Relaxed structures from a DFT study of these cases:
- Br in place of one W atom in the top plane of the W(110) surface
- Br in place of one W atom 2.2 Å below the W(110) surface
- Br in place of one W atom 4.4 Å below the W(110) surface

They can include metastable forms, forms that only their symmetry keeps from distorting, and reference structures, such as a clean host or a free molecule. Many lattices were held, and may come from another functional. Learned potentials proposed many of the starting structures, and made any amorphous part.

A slab (1 Br and 47 W atoms), relaxed in rev-vdW-DF2 with the first 16 atoms held:
48
Lattice="7.7703 0 0 -2.5901 7.3259 0 0 0 24.7" pbc="T T F"
W 0 0 5.5
W 2.59 0.916 5.5
W 5.18 1.831 5.5
W 0 2.747 5.5
W 2.59 3.663 5.5
W 5.18 4.579 5.5
W 0 5.494 5.5
W 2.59 6.41 5.5
W 3.885 0 7.743
W 6.475 0.916 7.743
W 1.295 1.831 7.743
W 3.885 2.747 7.743
W -1.295 3.663 7.743
W 1.295 4.579 7.743
W 3.885 5.494 7.743
W -1.295 6.41 7.743
W -0.001 0.001 9.993
W 2.589 0.914 9.984
W 5.178 1.833 9.985
W 0 2.747 9.995
W 2.588 3.664 9.984
W 5.181 4.58 9.985
W -0.002 5.496 9.99
W 2.59 6.41 9.995
W 6.484 0.909 12.236
W 1.297 1.836 12.225
W 3.888 2.745 12.217
W -1.295 3.665 12.222
W 1.289 4.583 12.237
W 3.882 5.491 12.225
W -1.29 6.406 12.231
W 1.293 7.325 12.222
W 5.158 1.847 14.432
W 7.762 0.006 14.476
W 2.566 0.887 14.48
W -0.004 2.74 14.495
W 2.587 3.665 14.471
W 5.199 4.61 14.48
W -0.003 5.496 14.512
W 2.595 6.416 14.495
W 6.422 0.953 16.641
W 1.35 1.823 16.628
W 3.907 2.731 16.613
W -1.285 3.641 16.595
W 1.365 4.528 16.614
W 3.911 5.445 16.628
W 1.318 7.323 16.595
Br -2.296 7.116 18.3

A slab (1 Br and 47 W atoms), relaxed in rev-vdW-DF2 with the first 16 atoms held:
48
Lattice="7.7703 0 0 -2.5901 7.3259 0 0 0 24.7" pbc="T T F"
W 0 0 5.5
W 2.59 0.916 5.5
W 5.18 1.831 5.5
W 0 2.747 5.5
W 2.59 3.663 5.5
W 5.18 4.579 5.5
W 0 5.494 5.5
W 2.59 6.41 5.5
W 3.885 0 7.743
W 6.475 0.916 7.743
W 1.295 1.831 7.743
W 3.885 2.747 7.743
W -1.295 3.663 7.743
W 1.295 4.579 7.743
W 3.885 5.494 7.743
W -1.295 6.41 7.743
W 0.001 0.001 9.992
W 2.588 0.913 9.981
W 5.179 1.83 9.986
W 0 2.748 9.994
W 2.59 3.662 9.986
W 5.182 4.581 9.982
W 0 5.496 9.992
W 2.591 6.41 9.994
W 3.886 0.006 12.227
W 6.487 0.912 12.235
W 1.3 1.834 12.227
W 3.886 2.749 12.215
W 6.473 3.661 12.221
W 1.287 4.588 12.235
W 3.884 5.492 12.221
W -1.297 6.408 12.229
W 2.57 0.887 14.481
W 5.186 1.835 14.463
W -0.001 2.746 14.472
W 2.592 3.669 14.462
W 5.197 4.602 14.483
W -0.008 5.493 14.498
W 2.589 6.408 14.472
W 5.182 7.318 14.498
W 6.435 0.98 16.6
W 1.253 1.856 16.594
W 3.859 2.71 16.606
W 1.369 4.562 16.6
W 1.332 7.295 16.594
W 6.427 3.679 16.656
W 3.916 5.454 16.656
Br -1.893 5.564 18.405

A slab (1 Br and 47 W atoms), relaxed in rev-vdW-DF2 with the first 16 atoms held:
48
Lattice="7.7703 0 0 -2.5901 7.3259 0 0 0 24.7" pbc="T T F"
W 0 0 5.5
W 2.59 0.916 5.5
W 5.18 1.831 5.5
W 0 2.747 5.5
W 2.59 3.663 5.5
W 5.18 4.579 5.5
W 0 5.494 5.5
W 2.59 6.41 5.5
W 3.885 0 7.743
W 6.475 0.916 7.743
W 1.295 1.831 7.743
W 3.885 2.747 7.743
W -1.295 3.663 7.743
W 1.295 4.579 7.743
W 3.885 5.494 7.743
W -1.295 6.41 7.743
W -0.001 0.004 9.982
W 2.59 0.916 9.99
W 5.182 1.827 9.982
W -0.004 2.75 10.001
W 2.586 3.663 9.982
W 5.18 4.579 9.989
W 0.005 5.495 9.982
W 2.595 6.407 10.001
W 3.873 0.008 12.214
W 6.475 0.916 12.235
W 1.307 1.823 12.214
W 3.884 2.746 12.206
W -1.278 3.651 12.211
W 1.295 4.579 12.235
W 3.868 5.506 12.211
W -1.294 6.411 12.206
W 0.011 0.004 14.491
W 2.59 0.916 14.484
W 5.17 1.827 14.49
W 0.049 2.712 14.471
W 2.589 3.652 14.49
W 0.001 5.506 14.491
W 2.541 6.445 14.471
Br 5.18 4.579 14.795
W 6.475 0.916 16.642
W 1.295 4.579 16.642
W 3.866 0.014 16.731
W 1.314 1.818 16.731
W 3.827 2.666 16.683
W -1.194 3.592 16.658
W 3.785 5.566 16.658
W -1.238 6.491 16.683

A slab (1 Br and 47 W atoms), relaxed in rev-vdW-DF2 with the first 16 atoms held:
48
Lattice="7.7703 0 0 -2.5901 7.3259 0 0 0 24.7" pbc="T T F"
W 0 0 5.5
W 2.59 0.916 5.5
W 5.18 1.831 5.5
W 0 2.747 5.5
W 2.59 3.663 5.5
W 5.18 4.579 5.5
W 0 5.494 5.5
W 2.59 6.41 5.5
W 3.885 0 7.743
W 6.475 0.916 7.743
W 1.295 1.831 7.743
W 3.885 2.747 7.743
W -1.295 3.663 7.743
W 1.295 4.579 7.743
W 3.885 5.494 7.743
W -1.295 6.41 7.743
W 7.764 0.004 9.986
W 2.622 0.962 9.964
W 5.188 1.826 9.983
W 0 2.747 10.011
W 2.583 3.668 9.983
W 5.147 4.533 9.965
W 0.007 5.49 9.985
W 2.59 6.41 10.011
Br -1.293 6.41 12.016
W 3.882 0.013 12.242
W 1.308 1.833 12.242
W 3.885 2.747 12.243
W 6.462 3.662 12.242
W 3.887 5.482 12.242
W 6.428 0.949 12.259
W 1.343 4.545 12.26
W 7.752 0.013 14.513
W 2.598 0.928 14.533
W 5.172 1.837 14.51
W 0 2.748 14.491
W 2.598 3.658 14.511
W 5.171 4.567 14.532
W 0.018 5.482 14.513
W 2.59 6.411 14.491
W 6.499 0.899 16.654
W 1.283 1.837 16.681
W 3.884 2.748 16.656
W -1.285 3.659 16.681
W 1.269 4.597 16.654
W 3.876 5.504 16.681
W -1.296 6.411 16.658
W 1.302 7.318 16.681
